Relaxed point defects in MgSiGa2N4 (Pmn21)

Each is one defect in a periodic cell, named by the atoms that it adds and removes. Nearby atoms may have rearranged, and its site needn't be the most stable one. Unless it was free, the lattice is the bulk crystal's, which may come from another functional.

N in place of one Mg atom (Ga16Mg7N33Si8, charge +3), loosely relaxed in r2SCAN:
64
Lattice="6.4034 5.3871 -5.0908 6.4034 -5.3871 -5.0908 -6.4034 5.3871 -5.0908" pbc="T T T"
N 6.428 4.661 -13.181
Ga 8.022 3.605 -12.735
Ga 4.802 3.675 -12.685
N 6.397 0.984 -11.083
N 1.858 3.58 -10.802
N 8.295 3.569 -10.791
N 1.759 8.919 -10.76
N 4.692 3.599 -10.745
N 3.22 6.082 -10.662
N 3.184 0.685 -10.628
N 9.642 0.775 -10.649
Ga 4.779 1.738 -10.197
Ga 8.01 1.733 -10.177
Ga 1.608 1.816 -10.199
Si 3.22 4.383 -10.189
Mg 6.447 4.516 -10.227
Ga 1.667 7.075 -10.152
Mg 0.033 9.903 -10.184
N -0.4 4.866 -8.768
N 3.24 -1.118 -8.427
N 9.609 -1.048 -8.44
N 3.249 4.336 -8.431
N 1.424 7.138 -8.254
N 6.435 -0.781 -8.195
N 1.425 1.74 -8.238
N 4.972 1.718 -8.195
N 7.773 1.718 -8.161
N -1.426 1.755 -8.225
N -1.502 7.224 -8.236
N 6.418 4.66 -8.131
Ga 4.89 -1.768 -7.685
Mg 3.202 0.786 -7.698
Si 6.357 0.835 -7.681
Mg 9.582 0.839 -7.656
Ga -1.72 3.542 -7.661
Ga 4.876 3.601 -7.657
Mg 3.207 6.245 -7.655
Si -0.051 6.494 -7.72
Ga 8.019 -1.789 -7.584
Si 0.006 0.954 -7.596
Ga 1.899 3.405 -7.577
Ga 7.944 3.584 -7.605
N 6.412 -4.34 -5.875
N -0.008 1.061 -5.866
N 6.229 0.668 -5.706
N -1.764 3.613 -5.738
N 4.658 3.638 -5.706
N 1.8 3.655 -5.713
N 4.883 -1.397 -5.56
N 3.129 0.774 -5.573
Mg 0.008 4.492 -5.165
Ga -1.612 1.765 -5.075
Si -3.205 4.389 -5.087
Si 3.235 4.465 -5.07
Ga 4.874 -3.66 -5.042
Si 3.141 -0.856 -5.014
N 5.812 -0.479 -4.971
Ga 1.549 1.811 -5.043
Ga 4.62 1.865 -5.044
N 3.137 -1.035 -3.309
N -1.435 1.772 -3.102
N 1.412 1.771 -3.13
Mg 3.155 0.887 -2.508
Si 0.002 0.957 -2.529

N in place of one Mg atom (Ga16Mg7N33Si8, charge -1), loosely relaxed in r2SCAN:
64
Lattice="6.4034 5.3871 -5.0908 6.4034 -5.3871 -5.0908 -6.4034 5.3871 -5.0908" pbc="T T T"
N 6.41 4.662 -13.217
Ga 4.814 3.602 -12.728
Ga 7.991 3.592 -12.734
N 6.415 1.109 -10.957
N 1.916 3.538 -10.838
N 4.691 3.637 -10.777
N 8.191 3.618 -10.787
N 1.779 8.973 -10.751
N 9.638 0.744 -10.677
N 3.213 6.092 -10.668
N 3.205 0.696 -10.648
Ga 1.612 1.808 -10.185
Ga 4.787 1.789 -10.188
Ga 8.034 1.779 -10.181
Si 3.221 4.395 -10.191
Mg 6.425 4.529 -10.207
Ga 1.59 7.078 -10.185
N 3.214 -1.072 -8.403
N 9.613 -1.052 -8.436
N 3.216 4.318 -8.438
N 4.967 1.753 -8.259
N 7.849 1.76 -8.256
N 6.419 -0.721 -8.192
N -1.43 1.77 -8.243
N 1.424 1.756 -8.238
N -1.431 7.137 -8.214
N 1.415 7.126 -8.235
N 6.404 4.647 -8.107
N -0.021 4.629 -7.875
Ga 4.876 -1.763 -7.696
Mg 9.606 0.85 -7.673
Mg 3.195 0.865 -7.684
Si 6.407 0.956 -7.674
Ga 1.583 3.612 -7.681
Mg 3.197 6.226 -7.684
Ga 7.988 -1.759 -7.599
Si 0.003 0.962 -7.633
Ga -1.608 3.613 -7.624
Ga 4.807 3.579 -7.607
Ga 7.985 3.586 -7.603
Si -0.01 6.332 -7.603
N 6.405 1.183 -5.987
N 6.418 -4.351 -5.884
N -0.01 1.061 -5.888
N 4.625 -1.647 -5.652
N -1.793 3.592 -5.665
N 1.801 3.639 -5.705
N 4.634 3.584 -5.667
N 3.136 0.752 -5.59
Mg 0.007 4.536 -5.236
Ga 4.845 -3.62 -5.091
N 5.579 -0.753 -5.058
Ga 4.813 1.63 -5.066
Ga -1.625 1.76 -5.087
Ga 1.591 1.821 -5.094
Si -3.205 4.404 -5.067
Si 3.226 4.417 -5.085
Mg 6.403 4.485 -5.131
Si 3.135 -0.89 -5.046
N 3.172 -1.044 -3.319
N 1.411 1.768 -3.152
N -1.429 1.756 -3.125
Mg 3.186 0.88 -2.55
Si 0.007 0.948 -2.536

N in place of one Mg atom (Ga16Mg7N33Si8, charge -3), loosely relaxed in r2SCAN:
64
Lattice="6.4034 5.3871 -5.0908 6.4034 -5.3871 -5.0908 -6.4034 5.3871 -5.0908" pbc="T T T"
N 6.421 4.653 -13.211
Ga 4.822 3.59 -12.732
Ga 8.044 3.631 -12.69
N 6.42 1.24 -10.916
N 1.863 3.572 -10.824
N 4.66 3.662 -10.784
N 8.209 3.685 -10.751
N 9.592 0.672 -10.694
N 3.207 6.11 -10.657
N 1.786 9.009 -10.73
N 3.209 0.737 -10.65
Ga 1.589 1.815 -10.197
Ga 4.777 1.824 -10.169
Ga 8.068 1.844 -10.172
Si 3.197 4.415 -10.191
Mg 6.425 4.522 -10.203
Ga 1.603 7.132 -10.171
N 3.23 -1.047 -8.442
N 9.615 -1.049 -8.411
N 3.222 4.312 -8.438
N -1.422 1.739 -8.278
N 7.869 1.764 -8.26
N 6.422 -0.696 -8.222
N 1.426 1.758 -8.245
N 4.967 1.763 -8.249
N -1.405 7.112 -8.215
N 1.449 7.173 -8.215
N 6.371 4.634 -8.11
Ga -1.499 3.715 -7.982
Ga 4.881 -1.764 -7.707
Mg 3.205 0.857 -7.687
Mg 9.616 0.877 -7.659
Si 6.426 0.977 -7.659
Mg 3.209 6.23 -7.695
Ga 7.963 -1.746 -7.608
Si -0.002 0.959 -7.644
Ga 1.623 3.6 -7.629
Ga 4.808 3.575 -7.578
Ga 7.957 3.581 -7.57
N 0.112 4.692 -7.606
Si 0.043 6.379 -7.548
N 6.457 1.32 -6.011
N 6.429 -4.403 -5.896
N -0.009 1.048 -5.902
N 4.502 -1.97 -5.838
N -1.793 3.613 -5.731
N 1.82 3.571 -5.659
N 3.155 0.752 -5.618
N 4.633 3.576 -5.641
Mg 0.009 4.571 -5.381
Ga 4.81 -3.711 -5.128
Ga 4.855 1.556 -5.087
Ga -1.613 1.811 -5.134
Ga 1.607 1.767 -5.087
Si -3.174 4.42 -5.102
Si 3.214 4.381 -5.064
Mg 6.41 4.452 -5.115
Si 3.302 -0.904 -5.007
N 5.1 -0.975 -4.791
N 3.059 -1.025 -3.264
N -1.416 1.742 -3.172
N 1.412 1.762 -3.139
Si -0.001 0.934 -2.548
Mg 3.189 0.865 -2.544

N in place of one Mg atom (Ga16Mg7N33Si8, charge -5), loosely relaxed in r2SCAN:
64
Lattice="6.4034 5.3871 -5.0908 6.4034 -5.3871 -5.0908 -6.4034 5.3871 -5.0908" pbc="T T T"
N 6.37 4.681 -13.232
Ga 7.949 3.585 -12.744
Ga 4.716 3.639 -12.628
N 2.536 2.965 -11.365
N 6.392 1.204 -10.874
N 8.148 3.687 -10.773
N 9.594 0.769 -10.686
N 4.769 3.73 -10.689
N 3.236 6.059 -10.736
N 1.749 9.063 -10.735
N 3.281 0.623 -10.553
Ga 1.62 1.765 -10.252
Ga 8.024 1.848 -10.164
Ga 4.753 1.87 -10.155
Si 3.053 4.317 -10.214
Mg 6.45 4.602 -10.155
Ga 1.399 6.396 -10.036
N 1.324 4.516 -9.867
N 9.592 -0.976 -8.476
N 3.179 -1.086 -8.372
N 3.334 4.293 -8.398
N -1.46 1.789 -8.252
N 1.387 1.786 -8.305
N 6.388 -0.698 -8.168
N 4.943 1.761 -8.24
N 7.828 1.793 -8.242
N 1.369 7.097 -8.156
N -1.468 7.187 -8.196
Ga 1.439 3.793 -8.091
N 6.419 4.648 -8.078
Ga 7.955 -1.777 -7.713
Mg 3.164 0.884 -7.735
Mg 9.576 0.886 -7.666
Si -0.02 0.982 -7.669
Mg 3.181 6.195 -7.679
Ga 4.827 -1.752 -7.582
Si 6.375 0.993 -7.631
Ga -1.694 3.632 -7.601
Ga 4.836 3.582 -7.584
N -0.18 4.693 -7.576
Ga 8.001 3.613 -7.522
Mg -3.291 6.445 -7.503
Si -0.081 6.378 -7.501
N 6.312 1.359 -5.997
N 6.379 -4.33 -5.911
N -0.011 1.085 -5.934
N 4.528 -1.776 -5.705
N 1.78 3.661 -5.713
N 3.178 0.756 -5.62
N -1.835 3.53 -5.627
N 4.609 3.658 -5.65
Mg -0.035 4.549 -5.359
Ga 1.595 1.851 -5.189
Ga 4.799 -3.538 -5.11
Si 3.196 -0.92 -5.083
Ga -1.671 1.716 -5.099
Ga 4.766 1.784 -5.066
Si 3.168 4.459 -5.113
Mg 6.402 4.487 -5.128
Si -3.233 4.35 -5.031
N 3.151 -0.968 -3.323
N 1.329 1.734 -3.28
N -1.468 1.748 -3.136
Si -0.031 0.952 -2.566

N in place of one Mg atom (Ga16Mg7N33Si8, charge +2, atomic moments summing to 0.8 μB), loosely relaxed in r2SCAN:
64
Lattice="6.4034 5.3871 -5.0908 6.4034 -5.3871 -5.0908 -6.4034 5.3871 -5.0908" pbc="T T T"
N 6.418 4.659 -13.182
Ga 4.798 3.647 -12.71
Ga 8.014 3.599 -12.73
N 6.399 0.986 -11.06
N 1.875 3.568 -10.82
N 4.674 3.589 -10.757
N 8.307 3.575 -10.782
N 3.219 6.089 -10.683
N 1.75 8.924 -10.75
N 3.18 0.687 -10.63
N 9.65 0.779 -10.643
Ga 4.788 1.728 -10.183
Ga 8.01 1.735 -10.168
Ga 1.601 1.789 -10.188
Si 3.238 4.409 -10.183
Mg 6.453 4.519 -10.231
Ga 1.637 7.06 -10.156
N -0.178 4.746 -8.589
N 9.595 -1.061 -8.462
N 3.233 -1.091 -8.407
N 3.218 4.344 -8.443
N 6.425 -0.778 -8.158
N 4.976 1.716 -8.182
N 7.777 1.72 -8.156
N -1.433 1.766 -8.224
N 1.4 1.769 -8.246
N 1.419 7.137 -8.243
N -1.491 7.198 -8.232
N 6.396 4.657 -8.131
Mg 3.168 0.849 -7.689
Mg 9.596 0.842 -7.684
Ga -1.674 3.581 -7.659
Ga 1.626 3.591 -7.74
Ga 4.823 3.598 -7.65
Mg 3.203 6.251 -7.652
Si -0.051 6.429 -7.717
Ga 4.872 -1.759 -7.631
Ga 8.008 -1.792 -7.616
Si 6.366 0.841 -7.629
Si -0.006 0.961 -7.609
Ga 7.946 3.591 -7.605
N 6.408 -4.334 -5.889
N -0.014 1.059 -5.873
N 1.765 3.683 -5.777
N 6.261 0.687 -5.681
N -1.767 3.621 -5.723
N 4.647 3.618 -5.704
N 3.139 0.771 -5.581
N 4.882 -1.45 -5.509
Ga 4.875 -3.593 -5.051
Ga -1.617 1.775 -5.079
Ga 1.563 1.837 -5.099
Ga 4.674 1.813 -5.052
Si -3.209 4.386 -5.071
Si 3.214 4.45 -5.107
Mg -0.002 4.498 -5.125
Mg 6.411 4.524 -5.102
Si 3.178 -0.855 -5.008
N 6.039 -0.639 -4.985
N 3.146 -1.034 -3.297
N 1.407 1.772 -3.161
N -1.442 1.783 -3.105
Mg 3.156 0.889 -2.529
Si -0.004 0.959 -2.543

N in place of one Mg atom (Ga16Mg7N33Si8, charge +4, atomic moments summing to 0.7 μB), loosely relaxed in r2SCAN:
64
Lattice="6.4034 5.3871 -5.0908 6.4034 -5.3871 -5.0908 -6.4034 5.3871 -5.0908" pbc="T T T"
N 6.423 4.664 -13.173
Ga 8.018 3.606 -12.734
Ga 4.804 3.671 -12.715
N 6.392 0.993 -11.076
N 1.985 3.507 -10.858
N 4.635 3.578 -10.768
N 8.282 3.569 -10.791
N 1.75 8.93 -10.762
N 3.213 6.1 -10.66
N 3.185 0.683 -10.631
N 9.641 0.783 -10.637
Ga 1.61 1.727 -10.171
Ga 4.782 1.718 -10.186
Ga 8.005 1.738 -10.167
Mg 6.445 4.512 -10.235
Mg 0.02 9.901 -10.182
Si 3.277 4.453 -10.14
Ga 1.657 7.099 -10.145
N -0.365 4.846 -8.758
N 3.234 -1.112 -8.425
N 9.609 -1.042 -8.445
N 3.241 4.355 -8.414
N 1.424 7.143 -8.251
N 6.434 -0.781 -8.182
N 1.421 1.748 -8.237
N 4.968 1.717 -8.195
N 7.772 1.718 -8.155
N -1.425 1.757 -8.223
N -1.499 7.215 -8.24
N 6.408 4.664 -8.139
Ga 4.877 -1.764 -7.68
Ga 8.012 -1.79 -7.684
Mg 3.198 0.789 -7.685
Si 6.358 0.842 -7.673
Mg 9.587 0.853 -7.663
Ga -1.714 3.545 -7.663
Si -0.046 6.491 -7.717
Si -0.003 0.959 -7.588
Ga 1.879 3.419 -7.569
Ga 4.876 3.598 -7.647
Ga 7.939 3.586 -7.609
Mg 3.204 6.27 -7.633
N 6.408 -4.328 -5.874
N -0.014 1.057 -5.859
N 6.246 0.657 -5.711
N -1.767 3.62 -5.74
N 4.653 3.635 -5.705
N 1.794 3.655 -5.707
N 4.888 -1.402 -5.561
N 3.134 0.765 -5.573
Mg 0 4.497 -5.164
Ga -1.605 1.786 -5.068
Ga 1.552 1.801 -5.055
Si -3.21 4.38 -5.084
Si 3.232 4.471 -5.08
Ga 4.865 -3.649 -5.034
Si 3.129 -0.864 -5.011
N 5.816 -0.485 -4.979
Ga 4.615 1.863 -5.043
N 3.138 -1.041 -3.309
N -1.436 1.779 -3.102
N 1.419 1.763 -3.133
Mg 3.164 0.873 -2.519
Si -0.003 0.959 -2.532

N in place of one Mg atom (Ga16Mg7N33Si8, charge -2, atomic moments summing to 0.7 μB), loosely relaxed in r2SCAN:
64
Lattice="6.4034 5.3871 -5.0908 6.4034 -5.3871 -5.0908 -6.4034 5.3871 -5.0908" pbc="T T T"
N 6.423 4.655 -13.206
Ga 4.82 3.599 -12.725
Ga 8.034 3.622 -12.711
N 6.418 1.236 -10.923
N 1.847 3.583 -10.818
N 4.652 3.658 -10.782
N 8.214 3.672 -10.767
N 1.785 8.997 -10.754
N 3.211 0.731 -10.653
N 9.589 0.687 -10.69
N 3.205 6.112 -10.655
Ga 1.596 1.819 -10.196
Ga 4.78 1.822 -10.164
Ga 8.056 1.829 -10.161
Si 3.193 4.417 -10.19
Mg 6.418 4.521 -10.218
Ga 1.587 7.113 -10.179
N 3.226 -1.049 -8.445
N 9.616 -1.049 -8.417
N 3.223 4.318 -8.438
N -1.423 1.736 -8.268
N 6.419 -0.7 -8.224
N 1.425 1.762 -8.245
N 4.973 1.769 -8.238
N 7.86 1.766 -8.239
N -1.407 7.13 -8.223
N 1.443 7.171 -8.223
N 6.396 4.643 -8.125
Ga -1.506 3.67 -7.843
Ga 4.876 -1.756 -7.736
Mg 3.204 0.868 -7.701
Mg 9.613 0.867 -7.652
Mg 3.201 6.233 -7.697
Ga 7.969 -1.748 -7.609
Si 0.005 0.958 -7.637
Si 6.416 0.966 -7.642
Ga 1.622 3.606 -7.638
Ga 4.815 3.594 -7.601
Ga 7.982 3.592 -7.595
N 0.097 4.69 -7.637
Si 0.035 6.379 -7.559
N 6.424 1.19 -5.961
N 6.437 -4.398 -5.896
N -0.004 1.052 -5.895
N 4.533 -1.957 -5.801
N -1.794 3.605 -5.731
N 1.826 3.58 -5.668
N 4.647 3.608 -5.656
N 3.175 0.768 -5.622
Mg 0.017 4.575 -5.372
Ga 4.818 -3.744 -5.117
Ga 4.836 1.676 -5.09
Ga -1.615 1.795 -5.121
Ga 1.605 1.782 -5.086
Si -3.183 4.418 -5.106
Si 3.213 4.393 -5.068
Mg 6.428 4.47 -5.11
Si 3.238 -0.874 -5.049
N 5.087 -1.079 -4.792
N 3.122 -1.023 -3.305
N -1.417 1.752 -3.154
N 1.423 1.763 -3.141
Si 0.01 0.94 -2.548
Mg 3.203 0.879 -2.548

N in place of one Mg atom (Ga16Mg7N33Si8, charge -4, atomic moments summing to 0.7 μB), loosely relaxed in r2SCAN:
64
Lattice="6.4034 5.3871 -5.0908 6.4034 -5.3871 -5.0908 -6.4034 5.3871 -5.0908" pbc="T T T"
N 6.377 4.67 -13.227
Ga 4.738 3.648 -12.66
Ga 7.963 3.591 -12.738
N 2.247 3.191 -11.164
N 6.378 1.23 -10.89
N 8.152 3.675 -10.783
N 9.59 0.758 -10.683
N 4.687 3.714 -10.721
N 3.263 6.109 -10.73
N 1.759 8.974 -10.72
N 3.223 0.64 -10.64
Ga 1.594 1.721 -10.234
Ga 8.021 1.837 -10.175
Ga 4.722 1.863 -10.18
Mg 6.418 4.557 -10.177
Si 3.059 4.416 -10.148
Ga 1.47 6.664 -10.11
N 1.333 4.685 -9.712
N 9.581 -1.013 -8.478
N 3.181 -1.063 -8.389
N 3.345 4.32 -8.374
N -1.451 1.771 -8.255
N 1.396 1.776 -8.287
N 4.926 1.753 -8.272
N 7.83 1.768 -8.256
N 6.385 -0.704 -8.206
N 1.374 7.115 -8.174
N -1.472 7.183 -8.205
N 6.431 4.633 -8.091
Ga 1.486 3.749 -7.945
Ga 7.946 -1.782 -7.737
Mg 3.172 0.881 -7.696
Mg 9.584 0.865 -7.678
Si -0.018 0.972 -7.66
Si 6.367 0.982 -7.67
Mg 3.193 6.226 -7.673
Ga 4.833 -1.75 -7.597
Ga -1.664 3.608 -7.611
Ga 4.852 3.566 -7.583
N -0.159 4.69 -7.552
Ga 7.996 3.573 -7.537
Si -0.074 6.379 -7.517
N 6.311 1.374 -6.039
N 6.374 -4.379 -5.904
N 0 1.063 -5.923
N 4.544 -1.791 -5.714
N 1.786 3.638 -5.738
N 4.608 3.641 -5.653
N 3.185 0.738 -5.593
N -1.831 3.55 -5.638
Mg -0.037 4.569 -5.362
Ga 1.601 1.823 -5.17
Ga 4.802 -3.562 -5.115
Si 3.2 -0.949 -5.091
Ga -1.632 1.744 -5.094
Ga 4.774 1.769 -5.076
Si 3.174 4.448 -5.121
Mg 6.401 4.453 -5.128
Si -3.232 4.355 -5.047
N 3.16 -1.03 -3.334
N 1.367 1.731 -3.241
N -1.441 1.755 -3.137
Si -0.017 0.937 -2.558
Mg 3.142 0.913 -2.53

N in place of one Ga atom (Ga15Mg8N33Si8, charge +2), loosely relaxed in r2SCAN:
64
Lattice="6.4034 5.3871 -5.0908 6.4034 -5.3871 -5.0908 -6.4034 5.3871 -5.0908" pbc="T T T"
N 6.412 4.651 -13.254
Ga 4.818 3.586 -12.728
Ga 8.009 3.598 -12.702
N 6.455 1.034 -10.963
N 4.616 3.583 -10.766
N 8.161 3.635 -10.755
N 1.831 8.977 -10.769
N 9.629 0.714 -10.664
N 3.344 0.645 -10.607
N 1.643 3.287 -10.626
N 3.153 5.99 -10.611
Ga 4.821 1.717 -10.176
Ga 8.018 1.786 -10.164
Mg 6.408 4.525 -10.167
Mg 0.103 9.935 -10.238
Si 3.249 4.337 -10.065
Ga 1.613 7.166 -10.141
N 1.067 2.173 -10.048
N 1.198 1.943 -8.712
N 3.209 -1.102 -8.411
N 9.589 -1.068 -8.39
N 3.23 4.288 -8.359
N -1.503 1.769 -8.215
N 5.036 1.799 -8.22
N 7.856 1.775 -8.22
N -1.416 7.144 -8.226
N 1.448 7.141 -8.207
N 6.43 -0.733 -8.067
N -0.014 4.664 -8.122
Mg 3.243 0.867 -7.901
N 6.441 4.72 -7.945
Ga 7.978 -1.822 -7.679
Si -0.113 0.911 -7.705
Mg 3.233 6.258 -7.664
Ga 4.811 -1.765 -7.622
Mg 9.561 0.828 -7.608
Si 6.435 0.976 -7.604
Ga -1.616 3.634 -7.597
Ga 4.856 3.598 -7.552
Ga 8.058 3.608 -7.607
Ga 1.579 3.719 -7.612
Si 0.013 6.359 -7.608
Mg -3.168 6.251 -7.534
N 0.06 1.055 -5.98
N 6.422 1.065 -5.864
N 6.636 -4.029 -5.689
N 4.609 -1.763 -5.684
N 3.214 0.742 -5.697
N -1.741 3.522 -5.66
N 1.795 3.607 -5.699
N 4.674 3.655 -5.625
Si 3.184 -0.922 -5.097
Mg 6.296 -0.792 -5.101
Ga -1.586 1.716 -5.087
Ga 1.666 1.758 -5.132
Ga 4.794 1.783 -5.084
Si -3.146 4.406 -5.07
Si 3.222 4.421 -5.057
Mg -0.003 4.512 -5.105
Ga 4.662 -3.544 -5.021
N 3.216 -1.006 -3.35
N 1.503 1.758 -3.178
N -1.362 1.758 -3.09
Si 0.102 1.035 -2.543

N in place of one Ga atom (Ga15Mg8N33Si8, charge -2), loosely relaxed in r2SCAN:
64
Lattice="6.4034 5.3871 -5.0908 6.4034 -5.3871 -5.0908 -6.4034 5.3871 -5.0908" pbc="T T T"
N 6.409 4.675 -13.231
Ga 4.806 3.613 -12.708
Ga 8.006 3.624 -12.748
N 6.423 1.106 -10.958
N 4.612 3.626 -10.758
N 8.177 3.632 -10.799
N 1.803 8.98 -10.783
N 1.722 3.65 -10.666
N 3.193 6.073 -10.668
N 9.558 0.732 -10.616
Ga 4.706 1.768 -10.162
Ga 8.001 1.793 -10.159
Mg 6.403 4.51 -10.247
Ga 1.62 7.141 -10.18
Si 3.169 4.385 -10.12
N 2.024 1.97 -9.538
N 3.205 -1.037 -8.453
N 9.583 -1.079 -8.383
N 3.222 4.395 -8.366
N -1.465 1.777 -8.244
N 4.999 1.782 -8.206
N 7.83 1.768 -8.208
N 1.41 1.906 -8.244
N 6.411 4.646 -8.171
N -1.424 7.172 -8.244
N 1.429 7.157 -8.227
N 6.412 -0.729 -8.105
N -0.019 4.684 -8.075
Mg 3.203 0.922 -7.767
Ga 4.814 -1.78 -7.654
Mg 9.586 0.844 -7.662
Si -0.031 0.981 -7.69
Si 6.405 0.955 -7.608
Ga -1.619 3.625 -7.61
Ga 4.829 3.632 -7.604
Ga 7.994 3.623 -7.635
Ga 1.614 3.713 -7.56
Mg 3.224 6.292 -7.618
Si -0.012 6.376 -7.597
Ga 7.976 -1.846 -7.509
N 6.202 -4.414 -5.952
N 0.044 1.036 -5.946
N 6.398 1.036 -5.863
N -2.853 5.889 -5.759
N 4.605 -1.751 -5.707
N -1.741 3.478 -5.685
N 4.622 3.634 -5.653
N 3.191 0.745 -5.615
N 1.754 3.653 -5.627
Ga 4.793 -3.611 -5.113
Si 3.192 -0.943 -5.109
Mg 6.375 -0.898 -5.081
Ga -1.595 1.69 -5.113
Ga 1.601 1.791 -5.078
Ga 4.79 1.788 -5.092
Si -3.132 4.385 -5.126
Mg -0.054 4.559 -5.121
Mg 6.467 4.6 -5.142
Si 3.191 4.439 -5.034
N 3.193 -1.049 -3.371
N -1.44 1.773 -3.197
N 1.396 1.748 -3.144
Mg 3.176 0.874 -2.556
Si -0.045 0.946 -2.509

N in place of one Ga atom (Ga15Mg8N33Si8, charge -4), loosely relaxed in r2SCAN:
64
Lattice="6.4034 5.3871 -5.0908 6.4034 -5.3871 -5.0908 -6.4034 5.3871 -5.0908" pbc="T T T"
N 6.394 4.679 -13.184
Ga 4.796 3.619 -12.717
Ga 7.985 3.61 -12.722
N 6.38 1.12 -10.962
N 4.567 3.618 -10.777
N 8.155 3.638 -10.778
N 1.715 3.824 -10.822
N 1.781 9.014 -10.763
N 3.187 6.163 -10.65
N 9.58 0.777 -10.619
Ga 4.584 1.752 -10.212
Ga 7.988 1.795 -10.157
Si 3.123 4.446 -10.197
Mg 6.351 4.452 -10.175
Ga 1.603 7.183 -10.169
Mg 0.123 10.096 -10.187
N 2.754 0.878 -9.895
N 3.215 -1.189 -8.382
N 9.598 -1.045 -8.417
N 3.186 4.374 -8.431
N -1.398 7.21 -8.306
N -1.434 1.776 -8.199
N 4.995 1.804 -8.209
N 7.827 1.77 -8.209
N 1.405 7.14 -8.214
N 6.371 -0.702 -8.129
N -0.05 4.689 -8.101
N 6.41 4.653 -8.126
Mg 3.152 0.859 -7.882
Ga 1.571 3.637 -7.654
Ga 4.821 -1.807 -7.618
Ga 7.968 -1.815 -7.574
Mg 9.592 0.863 -7.646
Si 6.389 0.971 -7.62
N 1.416 1.795 -7.639
Ga -1.632 3.634 -7.561
Ga 4.803 3.645 -7.628
Ga 7.994 3.636 -7.598
Mg 3.184 6.268 -7.623
Si -0.042 6.373 -7.611
Si -0.036 0.968 -7.515
N -2.888 5.901 -6.193
N 6.283 -4.325 -5.95
N 6.392 1.076 -5.88
N -0.161 0.929 -5.777
N 4.623 -1.748 -5.681
N 1.753 3.743 -5.666
N 4.63 3.691 -5.678
N -1.766 3.592 -5.62
N 3.215 0.734 -5.509
Ga 1.527 1.807 -5.333
Ga 4.843 -3.595 -5.078
Si 3.197 -0.969 -5.103
Mg 6.392 -0.873 -5.112
Ga 4.801 1.837 -5.144
Si 3.188 4.475 -5.058
Si -3.216 4.553 -5.074
Mg -0.036 4.578 -5.115
Ga -1.664 1.784 -5.022
N 3.185 -1.129 -3.384
N 1.33 1.812 -3.276
N -1.481 1.749 -3.123
Mg 3.131 0.916 -2.958
Si -0.028 0.98 -2.524

N in place of one Ga atom (Ga15Mg8N33Si8, charge -6), loosely relaxed in r2SCAN:
64
Lattice="6.4034 5.3871 -5.0908 6.4034 -5.3871 -5.0908 -6.4034 5.3871 -5.0908" pbc="T T T"
N 6.359 4.629 -13.238
Ga 4.783 3.56 -12.757
Ga 7.966 3.658 -12.753
Mg 3.106 6.074 -12.598
N 1.706 4.253 -11.154
N 6.396 1.107 -10.993
N 4.617 3.618 -10.874
N 8.185 3.613 -10.798
N 1.793 8.943 -10.773
N 9.597 0.765 -10.629
N 3.198 6.131 -10.569
Ga 7.99 1.749 -10.173
Ga 4.412 1.823 -10.16
Ga 1.616 7.076 -10.185
Si 3.071 4.17 -10.093
Mg 6.34 4.337 -10.12
N 2.695 2.58 -9.387
N 9.623 -1.1 -8.506
N 3.184 -1.028 -8.485
N 6.342 -0.685 -8.26
N 3.332 4.688 -8.335
N -1.428 7.123 -8.297
N -1.498 1.682 -8.179
N 7.853 1.738 -8.221
N 5.032 1.793 -8.229
N 1.385 7.19 -8.233
N 0.004 4.634 -8.135
N 6.444 4.64 -8.076
Mg 3.055 1.049 -8.029
Ga 1.755 3.463 -7.862
Ga 7.947 -1.811 -7.736
Ga 4.818 -1.7 -7.652
Ga 4.764 3.647 -7.651
Si 6.402 0.949 -7.643
Ga -1.581 3.549 -7.606
Ga 8.012 3.582 -7.611
Si -0.018 6.336 -7.621
Mg 3.197 6.442 -7.578
Si -0.139 0.853 -7.428
N 1.292 1.657 -7.418
N 6.334 -4.366 -5.897
N 6.357 1.074 -5.9
N -2.901 5.804 -5.908
N 4.628 -1.768 -5.694
N -0.226 0.781 -5.683
N -1.713 3.443 -5.668
N 4.641 3.641 -5.694
N 1.77 3.692 -5.718
N 3.226 0.696 -5.564
Ga 1.507 1.734 -5.387
Si -3.126 4.347 -5.172
Mg -0.035 4.559 -5.246
Mg 6.469 4.593 -5.151
Ga 4.85 -3.644 -5.059
Si 3.21 -0.965 -5.103
Mg 6.415 -0.889 -5.145
Ga 4.761 1.787 -5.145
Si 3.19 4.439 -5.125
Ga -1.682 1.663 -4.949
N 3.208 -1.133 -3.374
N 1.388 1.744 -3.263
N -1.417 1.85 -3.059
Mg 3.159 0.845 -2.698
Si 0.002 0.982 -2.488
